Relaxed structures: Fm-3m NdS(100) on R-3m NaYS2(0001)

5 cells of NdS(100) on 6 of NaYS2(0001), with [011] along [11-20]; the film is strained by +1.4% and −2.4% in the plane and +0.2% along its normal. The learned potential PET-MAD placed the film on the substrate, for up to three pairs of terminations. DFT then relaxed up to 6 Å on each side of the interface, with the rest of the substrate held and the rest of the film rigid, and the same atoms of each slab alone.

The interface (18 Na, 25 Nd, 61 S and 18 Y atoms), relaxed in r2SCAN+rVV10:
122
Lattice="-1.9793 3.4283 0 -17.8142 -10.285 0 0 0 48" pbc="T T F"
Na -15.864 -6.874 7.425
Na -9.926 -3.445 7.425
Na -3.988 -0.017 7.425
S -17.806 -7.993 8.835
S -13.871 -8.008 8.774
S -11.868 -4.564 8.835
S -7.933 -4.58 8.774
S -1.995 -1.152 8.774
S -5.93 -1.136 8.835
Y -13.838 -5.706 10.287
Y -7.899 -2.277 10.287
Y -1.961 1.151 10.287
Y -15.857 -9.155 10.353
Y -9.919 -5.727 10.353
Y -3.981 -2.298 10.353
S -11.899 -6.869 11.83
S -15.814 -6.843 11.828
S -9.876 -3.414 11.828
S -5.961 -3.441 11.83
S -3.938 0.014 11.828
S -0.023 -0.012 11.83
Na -17.814 -8 13.605
Na -13.855 -8 13.605
Na -11.876 -4.571 13.605
Na -7.917 -4.571 13.605
Na -5.938 -1.143 13.605
Na -1.979 -1.143 13.605
S -15.835 -9.142 15.368
S -13.855 -5.714 15.368
S -9.897 -5.714 15.368
S -7.917 -2.286 15.368
S -3.959 -2.286 15.368
S -1.979 1.143 15.368
Y -15.835 -6.857 16.883
Y -11.876 -6.857 16.883
Y -9.897 -3.428 16.883
Y -5.938 -3.428 16.883
Y -3.959 0 16.883
Y 0 0 16.883
S -17.814 -8 18.398
S -13.855 -8 18.398
S -11.876 -4.571 18.398
S -7.917 -4.571 18.398
S -5.938 -1.143 18.398
S -1.979 -1.143 18.398
Na -15.835 -9.142 20.161
Na -13.855 -5.714 20.161
Na -9.897 -5.714 20.161
Na -7.917 -2.286 20.161
Na -3.959 -2.286 20.161
Na -1.979 1.143 20.161
S -15.83 -6.854 21.907
S -3.994 -0.02 21.902
S -0.007 -0.004 21.853
S -11.821 -6.825 21.959
S -9.852 -3.402 22.04
S -5.943 -3.431 21.968
Y -17.844 -8.016 23.383
Y -13.822 -7.98 23.411
Y -5.925 -1.134 23.426
Y -1.947 -1.124 23.375
Y -11.872 -4.568 23.516
Y -7.862 -4.539 23.545
S -1.986 1.139 24.82
S -15.89 -9.174 24.906
S -13.855 -5.713 24.938
S -4.006 -2.312 25.039
S -9.867 -5.696 25.056
S -7.775 -2.203 25.135
Na -15.86 -6.871 26.158
Na -9.858 -3.405 26.322
Na -3.864 0.056 26.277
Nd -5.913 -3.413 27.253
S -5.268 -0.754 28.488
S -12.192 -4.751 28.593
S -8.561 -2.655 28.572
S -1.662 1.328 28.598
S -15.824 -6.848 28.703
Nd -16.683 -9.63 28.836
Nd -12.979 -7.491 28.848
Nd -9.459 -5.459 28.916
Nd -2.435 -1.404 28.974
Nd -12.185 -4.747 31.528
Nd -8.672 -2.719 31.497
Nd -5.152 -0.686 31.498
Nd -1.638 1.342 31.528
S -16.635 -9.602 31.591
S -13.025 -7.517 31.594
Nd -15.821 -6.847 31.56
S -9.441 -5.448 31.631
S -5.923 -3.417 31.555
S -2.401 -1.383 31.659
Nd -16.604 -9.584 34.42
Nd -13.041 -7.527 34.42
S -15.812 -6.841 34.42
Nd -9.478 -5.47 34.42
S -12.249 -4.784 34.42
Nd -5.915 -3.413 34.42
S -8.687 -2.727 34.42
Nd -2.353 -1.356 34.42
S -5.124 -0.67 34.42
S -1.561 1.387 34.42
S -16.606 -9.579 37.361
S -13.043 -7.521 37.361
Nd -15.811 -6.837 37.381
S -9.48 -5.465 37.361
Nd -12.249 -4.78 37.381
S -5.917 -3.408 37.361
Nd -8.686 -2.723 37.381
S -2.354 -1.351 37.361
Nd -5.123 -0.666 37.381
Nd -1.56 1.391 37.381
Nd -16.604 -9.579 40.199
Nd -13.041 -7.523 40.199
Nd -9.478 -5.466 40.199
Nd -5.915 -3.409 40.199
Nd -2.352 -1.351 40.199
S -15.812 -6.836 40.462
S -12.249 -4.779 40.462
S -8.686 -2.722 40.462
S -5.124 -0.665 40.462
S -1.561 1.392 40.462

The strained slab of Fm-3m NdS(100) alone (25 Nd and 25 S atoms), relaxed in r2SCAN+rVV10:
50
Lattice="-1.9793 3.4283 0 -17.8142 -10.285 0 0 0 25.6" pbc="T T F"
S -15.796 -6.833 6.919
S -12.233 -4.776 6.919
S -8.67 -2.719 6.919
S -5.108 -0.662 6.919
S -1.545 1.395 6.919
Nd -16.588 -9.576 7.271
Nd -13.025 -7.519 7.271
Nd -9.462 -5.462 7.271
Nd -5.899 -3.405 7.271
Nd -2.337 -1.348 7.271
Nd -15.796 -6.833 9.901
Nd -12.233 -4.776 9.901
Nd -8.67 -2.719 9.901
Nd -5.107 -0.662 9.9
Nd -1.544 1.395 9.901
S -16.587 -9.576 9.998
S -13.024 -7.519 9.998
S -9.462 -5.462 9.998
S -5.899 -3.405 9.998
S -2.336 -1.348 9.998
S -15.795 -6.835 12.801
Nd -18.566 -6.149 12.801
S -12.232 -4.777 12.801
Nd -15.003 -4.092 12.801
S -8.669 -2.721 12.801
Nd -11.44 -2.035 12.801
S -5.106 -0.664 12.801
Nd -7.877 0.022 12.801
S -1.543 1.393 12.801
Nd -4.314 2.079 12.801
S -16.588 -9.572 15.742
S -13.026 -7.515 15.742
S -9.463 -5.458 15.742
S -5.9 -3.401 15.742
S -2.337 -1.344 15.742
Nd -15.794 -6.831 15.762
Nd -12.231 -4.774 15.762
Nd -8.668 -2.717 15.762
Nd -5.106 -0.66 15.762
Nd -1.543 1.397 15.762
Nd -16.586 -9.573 18.58
Nd -13.023 -7.516 18.58
Nd -9.46 -5.459 18.58
Nd -5.898 -3.402 18.58
Nd -2.335 -1.345 18.58
S -15.795 -6.83 18.843
S -12.232 -4.773 18.843
S -8.669 -2.716 18.843
S -5.106 -0.659 18.843
S -1.544 1.399 18.843
